Relaxed structures from a DFT study of these cases:
- MoCl5 adsorbed on a full inhibitor layer of butyl(dimethylamino)dimethylsilane (bound by SiMe2(nBu)(NMe2) + H* → SiC6H15* + C2H7N; 2.7 per nm²) on amorphous Al2O3 with 7.2 OH per nm²
- the reaction O-[C6H15Si]* + MoCl5 → O-MoCl4* + [C6H15Si]Cl at a full inhibitor layer of butyl(dimethylamino)dimethylsilane (bound by SiMe2(nBu)(NMe2) + H* → SiC6H15* + C2H7N; 2.7 per nm²) on amorphous Al2O3 with 7.2 OH per nm²
- the reaction O-H* + MoCl5 → O-MoCl4* + HCl at a full inhibitor layer of butyl(dimethylamino)dimethylsilane (bound by SiMe2(nBu)(NMe2) + H* → SiC6H15* + C2H7N; 2.7 per nm²) on amorphous Al2O3 with 7.2 OH per nm²
- MoCl5 adsorbed on a full inhibitor layer of butyl(dimethylamino)dimethylsilane (bound by SiMe2(nBu)(NMe2) + H* → SiC6H15* + C2H7N; 2.7 per nm²), less one molecule per cell, on amorphous Al2O3 with 7.2 OH per nm²
- the reaction O-H* + MoCl5 → O-MoCl4* + HCl at a full inhibitor layer of butyl(dimethylamino)dimethylsilane (bound by SiMe2(nBu)(NMe2) + H* → SiC6H15* + C2H7N; 2.7 per nm²), less one molecule per cell, on amorphous Al2O3 with 7.2 OH per nm²
- the reaction MoCl5 → MoCl4* + Cl* at a full inhibitor layer of butyl(dimethylamino)dimethylsilane (bound by SiMe2(nBu)(NMe2) + H* → SiC6H15* + C2H7N; 2.7 per nm²), less one molecule per cell, on amorphous Al2O3 with 7.2 OH per nm²
- the reaction O-[C6H15Si]* + MoCl5 → O-MoCl4* + [C6H15Si]Cl at a full inhibitor layer of butyl(dimethylamino)dimethylsilane (bound by SiMe2(nBu)(NMe2) + H* → SiC6H15* + C2H7N; 2.7 per nm²), less one molecule per cell, on amorphous Al2O3 with 7.2 OH per nm²

They can include metastable forms and reference structures, such as a clean host or a free molecule. Learned potentials proposed many of the starting structures, and made any amorphous part.

A slab (Al36C18H56O61Si3), relaxed in r2SCAN+rVV10 with the first 52 atoms held:
174
Lattice="10.3634 0 0 -0.0736 10.699 0 0 0 30" pbc="T T F"
H 0.559 4.656 6
H 9.607 0.713 6.199
H 5.632 10.403 6.731
O 0.467 5.129 6.829
O 9.748 10.666 6.761
H 9.216 6.821 7.071
O 5.081 10.394 7.52
H 5.85 3.325 7.611
H 1.074 0.032 7.696
O 8.667 6.339 7.703
O 9.895 2.857 7.856
O 7.309 9.059 7.923
O 7.394 1.112 8.008
O 5.21 2.731 8.013
O 2.407 3.369 8.13
Al 9.449 4.684 8.081
Al 1.776 5.05 8.104
O 2.843 6.349 8.106
Al 8.641 10.293 8.097
O 1.708 0.529 8.281
Al 1.059 2.227 8.485
Al 5.694 1.061 8.626
O 7.882 4.029 8.639
O 9.609 8.793 8.656
Al 8.473 2.212 8.85
Al 5.698 9.097 8.78
Al 8.071 7.672 8.858
O 3.776 9.044 9.201
Al 3.864 3.176 9.336
O 0.419 4.942 9.326
O 9.387 0.712 9.424
Al 3.141 7.388 9.432
O 4.031 1.361 9.509
O 6.329 7.542 9.528
Al 2.936 10.63 9.5
O 5.972 10.427 9.972
Al 6.879 4.149 10.114
O 0.801 2.328 10.245
O 5.134 4.168 10.174
Al 10.305 8.272 10.16
O 1.593 7.613 10.329
O 9.011 7.104 10.36
O 7.605 2.534 10.503
O 2.728 4.054 10.619
Al 0.226 0.58 10.739
O 4.096 6.629 10.674
Al 0.954 4.024 10.781
O 1.936 10.629 10.955
O 7.274 5.504 11.122
Al 5.875 6.843 11.183
O 9.971 9.604 11.252
Al 4.009 4.947 11.604
Al 5.889 10.118 11.638
Al 8.889 5.93 11.697
O 10.055 4.546 11.954
Al 8.011 1.815 12.088
Al 1.993 7.272 12.088
O 9.74 1.322 12.219
O 6.377 8.448 12.184
O 4.39 10.53 12.49
O 6.888 0.546 12.583
O 2.471 5.648 12.565
O 5.238 5.966 12.613
O 0.276 7.439 12.679
Al 2.554 10.393 12.705
O 4.51 3.567 12.763
Al 10.089 9.136 12.898
O 2.74 8.531 13.076
O 7.621 3.117 13.177
O 2.295 1.432 13.318
O 8.618 5.941 13.504
O 0.877 10.223 13.545
Al 0.392 1.203 13.723
Al 3.481 2.593 13.818
Al 6.005 3.335 13.78
Al 9.68 4.37 13.811
Al 7.066 8.51 13.862
Al 5.341 0.242 14.028
O 8.815 8.639 13.973
Al 2.268 5.359 14.313
Al 5.13 6.141 14.315
O 0.291 2.913 14.36
O 5.056 1.913 14.492
O 0.547 5.514 14.536
Al 9.97 7.049 14.459
H 1.234 3.252 14.675
O 2.617 3.739 14.791
O 6.494 7.145 14.783
O 6.59 9.978 14.788
O 6.043 4.719 14.907
O 3.5 6.567 14.856
O 3.808 10.043 14.878
O 9.403 0.915 14.953
Al 2.849 8.325 14.954
Al 7.636 5.638 15.082
O 1 8.029 15.212
O 8.642 4.151 15.324
Al 8.022 10.649 15.66
Al 9.121 2.519 15.847
H 3.705 10.305 15.804
O 8.855 6.752 15.934
H 0.917 8.128 16.17
O 7.535 1.584 16.273
H 8.554 7.587 16.343
O 3.013 8.464 16.709
H 6.83 1.849 16.869
H 4.938 2.786 16.95
O 8.479 9.495 16.86
H 3.858 5.039 17.07
H 6.205 8.239 17.186
O 10.02 2.583 17.299
H 2.467 2.974 17.338
H 1.286 5.181 17.338
H 5.089 0.139 17.461
H 6.042 3.988 17.642
H 5.377 6.733 17.62
H 1.11 9.706 17.6
H 0.556 0.655 17.782
C 5.108 3.445 17.808
H 8.508 5.285 17.938
C 5.541 7.773 17.917
H 3.439 0.43 18.048
C 3.936 4.404 17.96
Si 3.908 8.679 18.046
C 2.616 3.676 18.167
C 0.488 10.355 18.222
C 4.266 10.526 18.2
C 1.398 4.602 18.265
Si 9.123 9.68 18.375
Si 10.216 3.589 18.568
H 5.224 2.825 18.702
H 7.803 3.899 18.799
C 8.652 4.59 18.767
H 4.117 5.077 18.805
H 9.97 7.393 18.775
H 8.029 1.11 18.922
H 6.058 7.758 18.88
H 2.695 3.067 19.076
H 1.545 5.333 19.07
H 4.745 0.103 19.177
H 8.277 7.495 19.196
H 0.977 10.421 19.199
C 9.227 8.035 19.267
H 1.888 8.131 19.307
C 8.066 0.107 19.352
H 6.979 10.395 19.357
C 2.954 8.067 19.548
H 8.638 5.164 19.693
H 3.164 6.996 19.66
H 0.884 1.887 20.096
C 0.116 2.657 20.172
H 8.389 0.206 20.39
H 9.562 2.182 20.522
C 9.605 8.227 20.744
H 5.356 9.053 20.658
H 0.121 8.879 20.828
H 2.993 9.844 20.789
H 0.432 3.366 20.944
C 3.226 8.776 20.88
H 0.346 6.4 20.997
H 8.795 8.757 21.259
H 9.018 6.281 21.445
H 4.903 7.554 21.437
C 4.658 8.622 21.383
C 9.895 6.935 21.5
H 2.549 8.388 21.65
C 4.878 9.275 22.74
H 4.67 10.347 22.696
C 10.25 7.18 22.96
H 0.763 7.827 23.049
H 5.906 9.15 23.085
H 0.106 6.248 23.483
H 9.427 7.671 23.484
H 4.218 8.842 23.495

A slab (Al36C18H56O61Si3), relaxed in r2SCAN+rVV10 with the first 52 atoms held:
174
Lattice="10.3634 0 0 -0.0736 10.699 0 0 0 30" pbc="T T F"
H 0.559 4.656 6
H 9.607 0.713 6.199
H 5.632 10.403 6.731
O 0.467 5.129 6.829
O 9.748 10.666 6.761
H 9.216 6.821 7.071
O 5.081 10.394 7.52
H 5.85 3.325 7.611
H 1.074 0.032 7.696
O 8.667 6.339 7.703
O 9.895 2.857 7.856
O 7.309 9.059 7.923
O 7.394 1.112 8.008
O 5.21 2.731 8.013
O 2.407 3.369 8.13
Al 9.449 4.684 8.081
Al 1.776 5.05 8.104
O 2.843 6.349 8.106
Al 8.641 10.293 8.097
O 1.708 0.529 8.281
Al 1.059 2.227 8.485
Al 5.694 1.061 8.626
O 7.882 4.029 8.639
O 9.609 8.793 8.656
Al 8.473 2.212 8.85
Al 5.698 9.097 8.78
Al 8.071 7.672 8.858
O 3.776 9.044 9.201
Al 3.864 3.176 9.336
O 0.419 4.942 9.326
O 9.387 0.712 9.424
Al 3.141 7.388 9.432
O 4.031 1.361 9.509
O 6.329 7.542 9.528
Al 2.936 10.63 9.5
O 5.972 10.427 9.972
Al 6.879 4.149 10.114
O 0.801 2.328 10.245
O 5.134 4.168 10.174
Al 10.305 8.272 10.16
O 1.593 7.613 10.329
O 9.011 7.104 10.36
O 7.605 2.534 10.503
O 2.728 4.054 10.619
Al 0.226 0.58 10.739
O 4.096 6.629 10.674
Al 0.954 4.024 10.781
O 1.936 10.629 10.955
O 7.274 5.504 11.122
Al 5.875 6.843 11.183
O 9.971 9.604 11.252
Al 4.009 4.947 11.604
Al 5.887 10.119 11.635
Al 8.892 5.929 11.697
O 10.052 4.539 11.952
Al 8.013 1.821 12.088
Al 1.993 7.267 12.084
O 9.739 1.319 12.228
O 6.38 8.454 12.187
O 4.389 10.538 12.478
O 6.874 0.565 12.57
O 2.475 5.647 12.572
O 5.236 5.971 12.619
O 0.271 7.423 12.666
Al 2.559 10.396 12.699
O 4.508 3.568 12.765
Al 10.098 9.124 12.897
O 2.731 8.534 13.065
O 7.626 3.128 13.174
O 2.302 1.43 13.331
O 8.61 5.924 13.502
O 0.881 10.218 13.542
Al 0.397 1.194 13.733
Al 3.486 2.596 13.833
Al 6.007 3.345 13.776
Al 9.666 4.353 13.808
Al 7.072 8.521 13.866
Al 5.361 0.258 14.008
O 8.823 8.619 13.969
Al 2.263 5.363 14.322
Al 5.123 6.154 14.323
O 0.293 2.906 14.362
O 5.07 1.922 14.498
O 0.539 5.501 14.529
Al 9.961 7.031 14.45
H 1.234 3.251 14.681
O 2.62 3.744 14.804
O 6.493 7.156 14.787
O 6.628 10.016 14.764
O 6.037 4.724 14.91
O 3.488 6.588 14.867
Al 2.824 8.346 14.943
O 3.849 10.026 14.856
O 9.432 0.9 14.993
Al 7.636 5.618 15.081
O 0.983 8.022 15.192
O 8.641 4.128 15.334
Al 8.038 10.649 15.704
H 3.759 10.25 15.794
Al 9.207 2.53 15.89
O 8.844 6.734 15.929
H 0.884 8.166 16.145
H 8.51 7.587 16.269
O 7.645 1.574 16.407
O 2.939 8.588 16.706
O 8.344 9.4 16.855
H 5.738 9.897 16.916
H 6.951 1.797 17.028
H 5.677 6.931 17.054
O 10.223 2.666 17.248
H 4.174 6.086 17.48
H 4.613 0.191 17.789
H 2.592 4.157 17.831
C 4.886 6.849 17.805
C 5.133 9.967 17.819
H 0.866 9.145 17.897
H 0.197 7.5 18.015
Si 3.98 8.485 17.951
H 2.325 1.096 18.362
C 0.158 8.513 18.434
Si 8.77 9.122 18.423
H 7.737 6.885 18.509
Si 0.625 2.849 18.663
C 1.956 4.174 18.722
H 1.482 5.163 18.747
H 5.35 6.509 18.73
H 5.812 10.052 18.667
H 0.82 0.381 18.923
H 8.864 0.861 18.852
C 1.487 1.231 19.055
C 7.77 7.742 19.192
H 6.736 8.068 19.323
C 8.532 10.675 19.435
H 0.523 8.438 19.459
C 3.178 8.63 19.639
H 2.543 9.521 19.648
H 9.298 4.311 19.665
H 7.569 0.084 19.764
H 3.662 3.33 19.765
H 2.515 7.777 19.805
C 9.765 3.375 19.987
C 2.791 3.95 20.004
H 3.842 5.827 20.035
H 1.889 1.187 20.068
H 8.97 2.654 20.178
H 9.159 10.677 20.33
H 9.327 6.868 20.427
H 7.338 5.363 20.536
C 8.317 7.277 20.548
H 2.221 3.366 20.737
C 3.249 5.214 20.717
H 4.825 9.599 20.663
H 4.856 7.853 20.771
C 4.183 8.719 20.789
H 10.265 3.578 20.938
H 2.365 5.81 20.975
C 7.438 6.221 21.211
H 8.417 8.132 21.23
H 6.429 6.627 21.335
H 4.956 4.349 21.739
C 4.049 4.911 21.977
C 3.529 8.794 22.165
H 2.851 9.654 22.191
H 2.902 7.908 22.311
H 8.977 5.338 22.454
H 4.351 5.823 22.496
C 7.975 5.76 22.557
H 3.461 4.309 22.676
H 7.336 4.996 23.004
H 5.165 9.798 23.172
H 8.037 6.596 23.259
H 5.225 8.042 23.292
C 4.55 8.902 23.289
H 4.072 8.953 24.268

A slab (Al36C18Cl5H56MoO61Si3, net moment 1 μB), relaxed in r2SCAN+rVV10 with the first 52 atoms held:
180
Lattice="10.3634 0 0 -0.0736 10.699 0 0 0 32.5" pbc="T T F"
H 0.559 4.656 6
H 9.607 0.713 6.199
H 5.632 10.403 6.731
O 0.467 5.129 6.829
O 9.748 10.666 6.761
H 9.216 6.821 7.071
O 5.081 10.394 7.52
H 5.85 3.325 7.611
H 1.074 0.032 7.696
O 8.667 6.339 7.703
O 9.895 2.857 7.856
O 7.309 9.059 7.923
O 7.394 1.112 8.008
O 5.21 2.731 8.013
O 2.407 3.369 8.13
Al 9.449 4.684 8.081
Al 1.776 5.05 8.104
O 2.843 6.349 8.106
Al 8.641 10.293 8.097
O 1.708 0.529 8.281
Al 1.059 2.227 8.485
Al 5.694 1.061 8.626
O 7.882 4.029 8.639
O 9.609 8.793 8.656
Al 8.473 2.212 8.85
Al 5.698 9.097 8.78
Al 8.071 7.672 8.858
O 3.776 9.044 9.201
Al 3.864 3.176 9.336
O 0.419 4.942 9.326
O 9.387 0.712 9.424
Al 3.141 7.388 9.432
O 4.031 1.361 9.509
O 6.329 7.542 9.528
Al 2.936 10.63 9.5
O 5.972 10.427 9.972
Al 6.879 4.149 10.114
O 0.801 2.328 10.245
O 5.134 4.168 10.174
Al 10.305 8.272 10.16
O 1.593 7.613 10.329
O 9.011 7.104 10.36
O 7.605 2.534 10.503
O 2.728 4.054 10.619
Al 0.226 0.58 10.739
O 4.096 6.629 10.674
Al 0.954 4.024 10.781
O 1.936 10.629 10.955
O 7.274 5.504 11.122
Al 5.875 6.843 11.183
O 9.971 9.604 11.252
Al 4.009 4.947 11.604
Al 5.905 10.11 11.636
Al 8.895 5.93 11.68
O 10.016 4.532 11.893
Al 8.045 1.798 12.063
Al 2.012 7.249 12.092
O 6.391 8.438 12.183
O 9.747 1.28 12.252
O 6.896 0.57 12.549
O 4.404 10.504 12.489
O 2.511 5.632 12.633
O 5.23 5.982 12.617
O 0.273 7.391 12.632
O 4.515 3.565 12.739
Al 2.565 10.397 12.703
Al 10.12 9.1 12.894
O 7.726 3.148 13.14
O 2.708 8.544 13.078
O 2.362 1.414 13.381
O 8.596 5.889 13.486
O 0.87 10.22 13.579
Al 6.064 3.335 13.689
Al 9.567 4.26 13.728
Al 0.373 1.177 13.796
Al 3.557 2.573 13.836
Al 7.086 8.483 13.861
O 8.834 8.583 13.939
Al 5.368 0.217 14.02
O 0.373 2.936 14.085
Al 5.135 6.159 14.323
O 5.15 1.911 14.408
O 0.528 5.409 14.435
Al 2.275 5.404 14.403
Al 9.969 6.956 14.396
H 1.068 3.247 14.682
O 6.642 9.978 14.729
O 6.091 4.706 14.803
O 6.509 7.137 14.819
O 3.516 6.647 14.9
O 3.893 9.996 14.907
O 2.934 3.815 15.004
Al 2.801 8.385 14.988
O 9.421 1.01 15.135
Al 7.653 5.604 15.081
O 0.969 7.939 15.14
O 8.646 4.076 15.344
Al 8.017 10.607 15.704
H 3.778 10.279 15.829
O 8.885 6.69 15.895
H 0.859 8.146 16.083
Al 8.879 2.52 16.15
H 8.558 7.563 16.198
O 7.422 1.456 16.374
Cl 1.674 1.739 16.655
O 2.678 8.729 16.739
H 6.571 1.661 16.804
O 8.35 9.3 16.776
H 5.558 8.466 17.091
Mo 3.049 3.524 17.167
Cl 1.495 5.202 17.162
Cl 4.856 4.9 17.334
Cl 4.66 1.768 17.371
H 5.373 10.141 17.594
O 9.498 2.781 17.721
C 5.181 9.11 17.888
H 0.212 7.486 17.995
H 6.653 7.105 18.182
Si 3.375 8.808 18.217
H 0.576 9.212 18.18
Si 8.521 8.791 18.34
H 8.189 6.347 18.49
C -0.047 8.394 18.547
H 2.466 0.33 18.686
H 3.589 6.374 18.721
C 7.576 7.214 18.752
H 5.76 8.922 18.786
H 8.578 0.382 19.101
H 6.912 3.596 19.142
C 3.165 7.243 19.216
Si 9.304 2.979 19.334
C 2.733 10.204 19.318
H 7.063 1.868 19.416
Cl 2.805 3.375 19.412
H 9.482 5.478 19.443
H 2.118 7.03 19.435
C 8.054 10.17 19.488
H 0.644 4.669 19.636
H 0.216 8.212 19.591
H 6.982 10.343 19.575
H 0.288 0.885 19.673
C 7.469 2.838 19.699
H 1.838 9.859 19.842
H 4.686 0.448 19.851
C 9.957 4.631 19.942
H 5.516 5.963 20.102
H 3.678 7.354 20.174
C 10.306 1.709 20.298
C 7.254 7.211 20.256
C 3.796 0.06 20.356
H 6.731 8.136 20.522
H 8.456 10.014 20.491
H 6.97 5.113 20.56
H 0.828 2.18 20.729
C 6.414 6.034 20.725
H 3.334 0.925 20.849
H 7.251 2.983 20.76
H 8.188 7.235 20.834
H 4.719 8.951 21.002
H 9.732 1.281 21.123
H 0.051 6.907 21.412
C 4.156 9.779 21.447
C 9.891 4.821 21.461
H 1.409 5.835 21.671
H 2.318 8.628 21.67
H 8.852 4.959 21.781
C 0.362 6.003 21.949
H 10.242 3.918 21.975
H 4.861 10.29 22.11
C 6.019 6.142 22.191
C 3.002 9.228 22.274
H 5.442 7.052 22.378
H 5.412 5.291 22.506
H 2.422 10.041 22.72
H 6.903 6.179 22.835
H 3.363 8.591 23.085
C 0.249 6.233 23.449
H 9.579 6.446 23.734
H 0.866 7.072 23.775
H 0.567 5.347 24.004

A slab (Al36C18Cl5H56MoO61Si3, net moment 1 μB), relaxed in r2SCAN+rVV10 with the first 52 atoms held:
180
Lattice="10.3634 0 0 -0.0736 10.699 0 0 0 32.5" pbc="T T F"
H 0.559 4.656 6
H 9.607 0.713 6.199
H 5.632 10.403 6.731
O 0.467 5.129 6.829
O 9.748 10.666 6.761
H 9.216 6.821 7.071
O 5.081 10.394 7.52
H 5.85 3.325 7.611
H 1.074 0.032 7.696
O 8.667 6.339 7.703
O 9.895 2.857 7.856
O 7.309 9.059 7.923
O 7.394 1.112 8.008
O 5.21 2.731 8.013
O 2.407 3.369 8.13
Al 9.449 4.684 8.081
Al 1.776 5.05 8.104
O 2.843 6.349 8.106
Al 8.641 10.293 8.097
O 1.708 0.529 8.281
Al 1.059 2.227 8.485
Al 5.694 1.061 8.626
O 7.882 4.029 8.639
O 9.609 8.793 8.656
Al 8.473 2.212 8.85
Al 5.698 9.097 8.78
Al 8.071 7.672 8.858
O 3.776 9.044 9.201
Al 3.864 3.176 9.336
O 0.419 4.942 9.326
O 9.387 0.712 9.424
Al 3.141 7.388 9.432
O 4.031 1.361 9.509
O 6.329 7.542 9.528
Al 2.936 10.63 9.5
O 5.972 10.427 9.972
Al 6.879 4.149 10.114
O 0.801 2.328 10.245
O 5.134 4.168 10.174
Al 10.305 8.272 10.16
O 1.593 7.613 10.329
O 9.011 7.104 10.36
O 7.605 2.534 10.503
O 2.728 4.054 10.619
Al 0.226 0.58 10.739
O 4.096 6.629 10.674
Al 0.954 4.024 10.781
O 1.936 10.629 10.955
O 7.274 5.504 11.122
Al 5.875 6.843 11.183
O 9.971 9.604 11.252
Al 4.009 4.947 11.604
Al 5.906 10.108 11.635
Al 8.895 5.931 11.68
O 10.018 4.533 11.893
Al 8.044 1.796 12.064
Al 2.012 7.248 12.093
O 6.394 8.438 12.185
O 9.747 1.279 12.253
O 4.405 10.503 12.489
O 6.897 0.564 12.551
O 2.512 5.632 12.637
O 5.231 5.981 12.616
O 0.273 7.393 12.631
O 4.514 3.562 12.736
Al 2.567 10.395 12.703
Al 10.121 9.102 12.894
O 7.719 3.143 13.136
O 2.709 8.544 13.076
O 2.361 1.413 13.382
O 8.595 5.894 13.484
O 0.872 10.218 13.579
Al 6.062 3.335 13.686
Al 9.579 4.267 13.728
Al 0.375 1.175 13.796
Al 3.558 2.57 13.831
Al 7.09 8.484 13.865
O 8.838 8.588 13.947
Al 5.377 0.217 14.018
O 0.373 2.934 14.09
Al 5.138 6.16 14.321
O 5.15 1.91 14.407
O 0.528 5.412 14.427
Al 2.274 5.41 14.412
Al 9.968 6.959 14.397
H 1.074 3.241 14.684
O 6.648 9.978 14.736
O 6.091 4.705 14.798
O 6.512 7.137 14.819
O 3.52 6.652 14.895
O 3.889 10 14.904
O 2.94 3.816 15.001
Al 2.802 8.386 14.987
O 9.429 1.002 15.139
Al 7.652 5.602 15.078
O 0.971 7.938 15.139
O 8.646 4.076 15.333
Al 8.023 10.604 15.72
H 3.774 10.29 15.823
O 8.888 6.687 15.895
Al 8.886 2.523 16.14
H 0.867 8.133 16.085
H 8.563 7.554 16.209
O 7.429 1.461 16.372
Cl 1.679 1.759 16.667
O 2.675 8.718 16.74
H 6.581 1.673 16.803
O 8.356 9.312 16.814
H 5.559 8.46 17.027
Mo 3.073 3.541 17.149
Cl 1.55 5.256 17.133
Cl 4.878 4.923 17.328
Cl 4.677 1.795 17.377
H 5.376 10.152 17.469
O 9.504 2.805 17.704
C 5.201 9.132 17.81
H 6.639 7.074 18.129
H 0.193 7.448 18.057
Si 3.409 8.822 18.199
H 0.561 9.173 18.232
Si 8.501 8.771 18.371
H 8.174 6.329 18.497
H 2.516 0.345 18.636
C 10.295 8.361 18.6
H 3.666 6.398 18.739
C 7.538 7.186 18.737
H 5.809 8.985 18.695
H 8.514 0.34 19.225
H 6.907 3.559 19.152
C 3.241 7.271 19.229
H 7.071 1.817 19.293
Si 9.301 2.945 19.321
C 2.767 10.227 19.286
Cl 2.795 3.42 19.395
H 2.2 7.052 19.469
H 0.206 0.795 19.6
H 0.552 4.753 19.569
H 9.31 5.423 19.602
H 0.183 8.188 19.649
C 8.025 10.1 19.577
C 7.462 2.765 19.659
H 6.954 10.246 19.712
H 4.722 0.461 19.836
H 1.862 9.893 19.799
C 9.913 4.595 19.98
H 5.605 5.692 20.058
C 10.324 1.651 20.228
C 7.158 7.173 20.226
H 3.774 7.405 20.173
C 3.815 0.097 20.33
H 6.518 8.036 20.444
H 0.904 2.088 20.557
H 7.139 5.074 20.625
H 8.463 9.904 20.559
H 7.22 2.823 20.724
C 6.455 5.916 20.714
H 3.353 0.983 20.784
H 8.056 7.325 20.84
H 9.809 1.278 21.116
H 4.728 9.017 21.072
C 9.996 4.688 21.508
H 1.312 6.024 21.55
C 4.137 9.851 21.465
H 10.122 6.833 21.592
H 2.315 8.668 21.646
H 0.191 3.834 21.909
H 8.993 4.623 21.951
C 0.307 5.971 21.988
H 4.808 10.392 22.141
C 5.978 6.04 22.154
H 5.247 6.848 22.26
C 2.953 9.311 22.257
H 5.507 5.119 22.504
H 2.332 10.13 22.632
H 6.813 6.265 22.824
H 3.284 8.722 23.115
C 0.398 6.072 23.503
H 0.874 7.003 23.817
H 0.98 5.244 23.916
H 9.768 6.033 23.959

A slab (Al36C18Cl5H56MoO61Si3, net moment 1 μB), relaxed in r2SCAN+rVV10 with the first 52 atoms held:
180
Lattice="10.3634 0 0 -0.0736 10.699 0 0 0 32.5" pbc="T T F"
H 0.559 4.656 6
H 9.607 0.713 6.199
H 5.632 10.403 6.731
O 0.467 5.129 6.829
O 9.748 10.666 6.761
H 9.216 6.821 7.071
O 5.081 10.394 7.52
H 5.85 3.325 7.611
H 1.074 0.032 7.696
O 8.667 6.339 7.703
O 9.895 2.857 7.856
O 7.309 9.059 7.923
O 7.394 1.112 8.008
O 5.21 2.731 8.013
O 2.407 3.369 8.13
Al 9.449 4.684 8.081
Al 1.776 5.05 8.104
O 2.843 6.349 8.106
Al 8.641 10.293 8.097
O 1.708 0.529 8.281
Al 1.059 2.227 8.485
Al 5.694 1.061 8.626
O 7.882 4.029 8.639
O 9.609 8.793 8.656
Al 8.473 2.212 8.85
Al 5.698 9.097 8.78
Al 8.071 7.672 8.858
O 3.776 9.044 9.201
Al 3.864 3.176 9.336
O 0.419 4.942 9.326
O 9.387 0.712 9.424
Al 3.141 7.388 9.432
O 4.031 1.361 9.509
O 6.329 7.542 9.528
Al 2.936 10.63 9.5
O 5.972 10.427 9.972
Al 6.879 4.149 10.114
O 0.801 2.328 10.245
O 5.134 4.168 10.174
Al 10.305 8.272 10.16
O 1.593 7.613 10.329
O 9.011 7.104 10.36
O 7.605 2.534 10.503
O 2.728 4.054 10.619
Al 0.226 0.58 10.739
O 4.096 6.629 10.674
Al 0.954 4.024 10.781
O 1.936 10.629 10.955
O 7.274 5.504 11.122
Al 5.875 6.843 11.183
O 9.971 9.604 11.252
Al 4.009 4.947 11.604
Al 8.891 5.933 11.692
Al 5.871 10.12 11.653
O 10.05 4.535 11.93
Al 7.998 1.806 12.09
Al 1.995 7.281 12.072
O 9.717 1.295 12.236
O 6.369 8.472 12.242
O 2.486 5.658 12.548
O 4.372 10.531 12.535
O 6.87 0.537 12.617
O 5.235 5.964 12.608
O 0.264 7.424 12.607
Al 2.523 10.384 12.692
O 4.504 3.568 12.782
Al 10.091 9.126 12.899
O 7.606 3.125 13.148
O 2.731 8.537 13.072
O 2.294 1.407 13.333
O 8.615 5.94 13.482
O 0.86 10.229 13.548
Al 0.336 1.192 13.776
Al 3.503 2.533 13.772
Al 6.016 3.303 13.798
Al 9.711 4.331 13.77
Al 7.097 8.55 13.937
O 8.837 8.584 13.969
Al 5.337 0.201 14.075
Al 2.268 5.407 14.281
Al 5.152 6.146 14.308
O 0.226 2.868 14.382
O 0.563 5.504 14.449
Al 9.96 7.017 14.365
O 5.034 1.884 14.503
O 2.586 3.723 14.74
H 1.634 3.344 14.805
O 6.517 7.135 14.783
O 6.03 4.698 14.894
O 3.515 6.548 14.857
O 6.657 10.051 14.915
Al 2.821 8.293 14.972
O 3.94 9.883 14.98
O 9.415 0.85 15.112
Al 7.627 5.59 15.075
O 0.986 7.994 15.077
O 8.725 4.211 15.28
Al 7.915 0.336 15.821
Al 9.337 2.635 15.827
O 8.886 6.729 15.899
H 3.941 9.986 15.946
O 7.478 2.046 16.007
H 0.831 8.22 16.014
H 6.854 2.486 16.59
O 2.826 8.415 16.738
H 2.848 1.903 16.997
H 2.738 3.658 17.183
O 10.156 2.549 17.336
H 4.83 6.186 17.315
Cl 0.639 5.716 17.528
O 8.031 0.104 17.65
H 5.296 1.239 17.709
C 2.63 2.71 17.707
Cl 6.958 7.983 17.705
Cl 10.1 8.865 17.678
Mo 8.944 6.78 17.767
H 8.59 10.061 17.849
Cl 7.556 4.872 17.859
H 5.163 9.719 17.939
C 4.227 6.354 18.208
Si 3.366 8.017 18.226
H 3.472 5.565 18.261
Si 0.947 2.489 18.488
H 3.395 2.678 18.485
H 5.962 2.7 18.475
C 5.785 1.627 18.601
H 1.626 0.136 18.704
C 4.391 9.506 18.677
H 3.694 10.349 18.688
Si 7.365 0.797 19.123
H 4.896 6.233 19.064
H 10.33 0.341 19.151
H 8.631 2.925 19.222
C 0.959 0.776 19.295
H 5.06 1.534 19.413
H 1.541 6.993 19.544
C 2.151 7.891 19.661
H 1.453 8.731 19.674
H 4.861 9.457 19.657
H 10.244 4.364 19.804
C 8.331 2.15 19.921
C 0.775 3.751 19.883
H 1.63 4.433 19.889
H 6.875 9.167 19.913
Cl 9.059 6.829 20.065
C 7.3 10.079 20.33
H 9.197 1.807 20.481
H 8.362 9.851 20.508
H 3.457 0.559 20.622
H 7.638 2.611 20.634
C 1.32 0.662 20.779
H 2.846 2.193 20.816
H 0.742 3.26 20.858
H 3.682 7.086 20.99
C 2.862 7.816 21.019
H 1.163 10.316 21.103
C 2.712 1.159 21.154
H 3.33 8.781 21.258
H 0.587 1.209 21.385
H 5.666 0.017 21.511
C 6.633 10.402 21.671
H 1.458 6.467 21.922
H 6.099 8.38 22.147
H 7.208 0.551 22.153
C 1.917 7.435 22.155
H 1.091 8.156 22.188
C 6.641 9.207 22.619
C 2.963 1.077 22.653
H 7.673 8.861 22.745
H 3.97 1.406 22.919
H 2.84 0.051 23.01
H 2.253 1.703 23.201
H 3.418 6.637 23.501
C 2.61 7.373 23.508
H 3.052 8.338 23.768
H 4.994 9.865 23.863
C 6.026 9.527 23.974
H 1.917 7.101 24.306
H 6.581 10.322 24.479
H 6.022 8.654 24.629
